Relaxed structures: La2SbTe3

Films of La2SbTe3 with (100) faces were cut to different thicknesses. Each has the bulk's composition, and bare surfaces. The in-plane lattice was held at the bulk's, and all atoms relaxed.

La2SbTe3 (P4/nmm), relaxed in PBEsol:
{"group": "P4/nmm", "origin": 2, "cell": {"a": 4.422, "c": 18.63}, "sites": [["La", "2c", 0.25, 0.25, 0.3639], ["La", "2c", 0.25, 0.25, 0.8598], ["Sb", "2a", 0.25, 0.75, 0], ["Te", "2b", 0.25, 0.75, 0.5], ["Te", "2c", 0.25, 0.25, 0.1875], ["Te", "2c", 0.25, 0.25, 0.6812]]}

The (100) surface of La2SbTe3 (P4/nmm), 4.4 Å film, relaxed in r2SCAN:
12
Lattice="4.4886 0 0 0 19.0419 0 0 0 15.2111" pbc="T T F"
Te 0 4.429 5.704
Te 0 13.636 5.862
Te 2.244 8.923 6.338
Sb 2.244 18.674 6.745
La 2.244 3.065 7.331
La 2.244 12.07 7.48
La 0 6.972 7.731
La 0 15.977 7.88
Sb 0 0.368 8.466
Te 0 10.119 8.873
Te 2.244 5.406 9.349
Te 2.244 14.613 9.507

The (100) surface of La2SbTe3 (P4/nmm), 4.4 Å film, relaxed in PBEsol:
12
Lattice="4.422 0 0 0 18.6295 0 0 0 15.2111" pbc="T T F"
Te 0 4.394 5.781
Te 0 13.438 5.772
Te 2.211 8.676 6.45
Sb 2.211 18.251 6.744
La 2.211 2.955 7.346
La 2.211 11.861 7.328
La 0 6.768 7.883
La 0 15.675 7.865
Sb 0 0.378 8.467
Te 0 9.954 8.761
Te 2.211 5.192 9.439
Te 2.211 14.236 9.43

The (100) surface of La2SbTe3 (P4/nmm), 6.6 Å film, relaxed in r2SCAN:
18
Lattice="4.4886 0 0 0 19.0419 0 0 0 17.4223" pbc="T T F"
Te 0 3.682 6.417
Te 2.244 9.28 6.488
Te 0 13.22 6.469
La 0 6.732 6.645
La 0 16.397 6.633
Sb 2.244 18.933 6.56
La 2.244 2.73 8.711
Te 2.244 5.962 8.711
Te 0 9.413 8.711
La 2.244 12.468 8.711
Te 2.244 15.634 8.711
Sb 0 19.007 8.711
La 0 6.732 10.777
La 0 16.397 10.79
Te 2.244 9.28 10.934
Sb 2.244 18.933 10.862
Te 0 3.682 11.005
Te 0 13.22 10.954

The (100) surface of La2SbTe3 (P4/nmm), 6.6 Å film, relaxed in PBEsol:
18
Lattice="4.422 0 0 0 18.6295 0 0 0 17.4223" pbc="T T F"
Te 0 3.588 6.48
Te 2.211 9.14 6.513
Te 0 12.885 6.515
La 0 16.032 6.648
Sb 2.211 18.536 6.574
La 0 6.634 6.667
La 2.211 2.65 8.711
Te 2.211 5.854 8.711
Te 0 9.25 8.711
La 2.211 12.09 8.711
Te 2.211 15.28 8.711
Sb 0 18.577 8.711
La 0 6.634 10.755
La 0 16.032 10.774
Sb 2.211 18.536 10.848
Te 0 3.588 10.942
Te 2.211 9.14 10.909
Te 0 12.885 10.907

The (100) surface of La2SbTe3 (P4/nmm), 8.8 Å film, relaxed in r2SCAN:
24
Lattice="4.4886 0 0 0 19.0419 0 0 0 19.6334" pbc="T T F"
Te 0 3.805 6.179
Te 0 13.134 6.199
Te 2.244 9.197 6.287
Sb 2.244 18.893 6.597
La 0 6.858 6.871
La 0 16.172 6.945
La 2.244 2.819 8.231
La 2.244 12.188 8.249
Sb 0 19.032 8.518
Te 0 9.497 8.787
Te 2.244 6.086 8.994
Te 2.244 15.474 8.994
Te 0 3.568 10.639
Te 0 12.955 10.639
Te 2.244 9.545 10.846
Sb 2.244 0.01 11.116
La 0 6.854 11.384
La 0 16.223 11.402
La 2.244 2.87 12.688
La 2.244 12.184 12.763
Sb 0 0.149 13.037
Te 0 9.845 13.347
Te 2.244 5.908 13.435
Te 2.244 15.237 13.454

The (100) surface of La2SbTe3 (P4/nmm), 8.8 Å film, relaxed in PBEsol:
24
Lattice="4.422 0 0 0 18.6295 0 0 0 19.6334" pbc="T T F"
Te 0 12.763 6.235
Te 0 3.601 6.311
Te 2.211 8.963 6.357
Sb 2.211 18.461 6.681
La 0 6.631 6.924
La 0 15.773 6.915
La 2.211 11.853 8.29
La 2.211 2.687 8.38
Sb 0 18.537 8.611
Te 0 9.265 8.784
Te 2.211 5.943 9.042
Te 2.211 15.112 8.96
Te 0 12.686 10.591
Te 0 3.518 10.674
Te 2.211 9.365 10.85
Sb 2.211 0.092 11.022
La 0 6.776 11.344
La 0 15.942 11.253
La 2.211 2.857 12.718
La 2.211 11.999 12.709
Sb 0 0.168 12.952
Te 0 9.666 13.276
Te 2.211 15.028 13.322
Te 2.211 5.866 13.398

The (100) surface of La2SbTe3 (P4/nmm), 11.1 Å film, relaxed in r2SCAN:
30
Lattice="4.4886 0 0 0 19.0419 0 0 0 21.8445" pbc="T T F"
Te 2.244 9.077 5.998
Te 0 3.697 6.385
Te 0 13.156 6.363
Sb 2.244 18.91 6.623
La 0 6.854 6.651
La 0 16.262 6.761
La 2.244 2.791 8.532
La 2.244 12.209 8.476
Te 0 9.55 8.649
Sb 0 19.04 8.659
Te 2.244 6.084 8.808
Te 2.244 15.47 8.814
Sb 2.244 0.08 10.922
Te 0 3.575 10.922
La 0 7.002 10.922
Te 2.244 9.622 10.922
Te 0 13.004 10.922
La 0 16.468 10.922
Te 2.244 6.084 13.037
Te 2.244 15.47 13.031
Te 0 9.55 13.196
Sb 0 19.04 13.186
La 2.244 2.791 13.312
La 2.244 12.209 13.369
La 0 16.262 15.083
La 0 6.854 15.193
Sb 2.244 18.91 15.221
Te 0 3.697 15.459
Te 0 13.156 15.481
Te 2.244 9.077 15.846

The (100) surface of La2SbTe3 (P4/nmm), 11.1 Å film, relaxed in PBEsol:
30
Lattice="4.422 0 0 0 18.6295 0 0 0 21.8445" pbc="T T F"
Te 2.211 8.975 6.162
Te 0 12.844 6.44
Te 0 3.589 6.461
La 0 6.698 6.716
Sb 2.211 18.512 6.655
La 0 15.925 6.799
La 2.211 11.91 8.525
La 2.211 2.696 8.591
Sb 0 0.008 8.692
Te 0 9.337 8.665
Te 2.211 5.948 8.839
Te 2.211 15.143 8.844
Sb 2.211 0.084 10.922
Te 0 3.489 10.922
La 0 6.874 10.922
Te 2.211 9.412 10.922
Te 0 12.71 10.922
La 0 16.115 10.922
Te 2.211 5.948 13.006
Te 2.211 15.143 13.001
Sb 0 0.008 13.152
Te 0 9.337 13.179
La 2.211 2.696 13.254
La 2.211 11.91 13.32
La 0 15.925 15.046
La 0 6.698 15.128
Sb 2.211 18.512 15.19
Te 0 3.589 15.384
Te 0 12.844 15.404
Te 2.211 8.975 15.683
